Relaxed crystal structures

Y3Zn2Al (P-3m1), relaxed in r2SCAN+rVV10:
{"group": "P-3m1", "cell": {"a": 5.049, "c": 12.363}, "sites": [["Y", "2c", 0, 0, 0.247], ["Y", "2d", "1/3", "2/3", 0.08], ["Y", "2d", "1/3", "2/3", 0.583], ["Zn", "1a", 0, 0, 0], ["Zn", "1b", 0, 0, 0.5], ["Zn", "2d", "1/3", "2/3", 0.832], ["Al", "2d", "1/3", "2/3", 0.3327]]}

BaAg3Zn2 (Cmcm), relaxed in r2SCAN+rVV10:
{"group": "Cmcm", "cell": {"a": 10.897, "b": 8.813, "c": 5.353}, "sites": [["Ba", "4c", 0, 0.1741, 0.25], ["Ag", "4c", 0, 0.5626, 0.25], ["Ag", "8g", 0.1935, 0.7709, 0.25], ["Zn", "8e", 0.2883, 0, 0]]}

BaAg3Zn2 (P6/mmm), relaxed in r2SCAN+rVV10:
{"group": "P6/mmm", "cell": {"a": 5.858, "c": 4.229}, "sites": [["Ba", "1a", 0, 0, 0], ["Zn", "2c", "1/3", "2/3", 0], ["Ag", "3g", 0.5, 0, 0.5]]}

TiRh3Zn2 (Cmmm), relaxed in r2SCAN+rVV10:
{"group": "Cmmm", "cell": {"a": 4.255, "b": 12.759, "c": 5.972}, "sites": [["Ti", "4i", 0, 0.161, 0], ["Rh", "4k", 0, 0, 0.2543], ["Rh", "8n", 0, 0.3317, 0.2487], ["Zn", "2b", 0.5, 0, 0], ["Zn", "2c", 0.5, 0, 0.5], ["Zn", "4j", 0, 0.1677, 0.5]]}

Sr3NiZn2 (Pnma), relaxed in r2SCAN+rVV10:
{"group": "Pnma", "cell": {"a": 12.469, "b": 4.317, "c": 13.076}, "sites": [["Sr", "4c", 0.0619, 0.25, 0.1252], ["Sr", "4c", 0.211, 0.25, 0.7939], ["Sr", "4c", 0.3875, 0.25, 0.0525], ["Ni", "4c", 0.1242, 0.25, 0.3654], ["Zn", "4c", 0.2865, 0.25, 0.4764], ["Zn", "4c", 0.4591, 0.25, 0.8182]]}

Ti3NiZn2 (P-3m1), relaxed in r2SCAN+rVV10:
{"group": "P-3m1", "cell": {"a": 4.349, "c": 5.336}, "sites": [["Ni", "1a", 0, 0, 0], ["Zn", "2d", "1/3", "2/3", 0.336], ["Ti", "1b", 0, 0, 0.5], ["Ti", "2d", "1/3", "2/3", 0.8419]]}

Ti3Zn2N (P4132), relaxed in r2SCAN+rVV10:
{"group": "P4_132", "cell": {"a": 6.805}, "sites": [["Ti", "12d", 0.125, 0.2096, 0.4596], ["Zn", "8c", 0.073, 0.073, 0.073], ["N", "4a", 0.375, 0.375, 0.375]]}

TiRh3Zn2 (P-3m1), relaxed in r2SCAN+rVV10:
{"group": "P-3m1", "cell": {"a": 4.25, "c": 5.177}, "sites": [["Ti", "1a", 0, 0, 0], ["Zn", "2d", "1/3", "2/3", 0.3326], ["Rh", "1b", 0, 0, 0.5], ["Rh", "2d", "1/3", "2/3", 0.8309]]}

Sr3NiZn2 (Pnma), relaxed in r2SCAN+rVV10:
{"group": "Pnma", "cell": {"a": 8.418, "b": 13.114, "c": 6.29}, "sites": [["Sr", "4c", 0.1818, 0.25, 0.1198], ["Sr", "8d", 0.1803, 0.5926, 0.1281], ["Ni", "4c", 0.0227, 0.25, 0.5648], ["Zn", "8d", 0.0253, 0.5864, 0.5974]]}
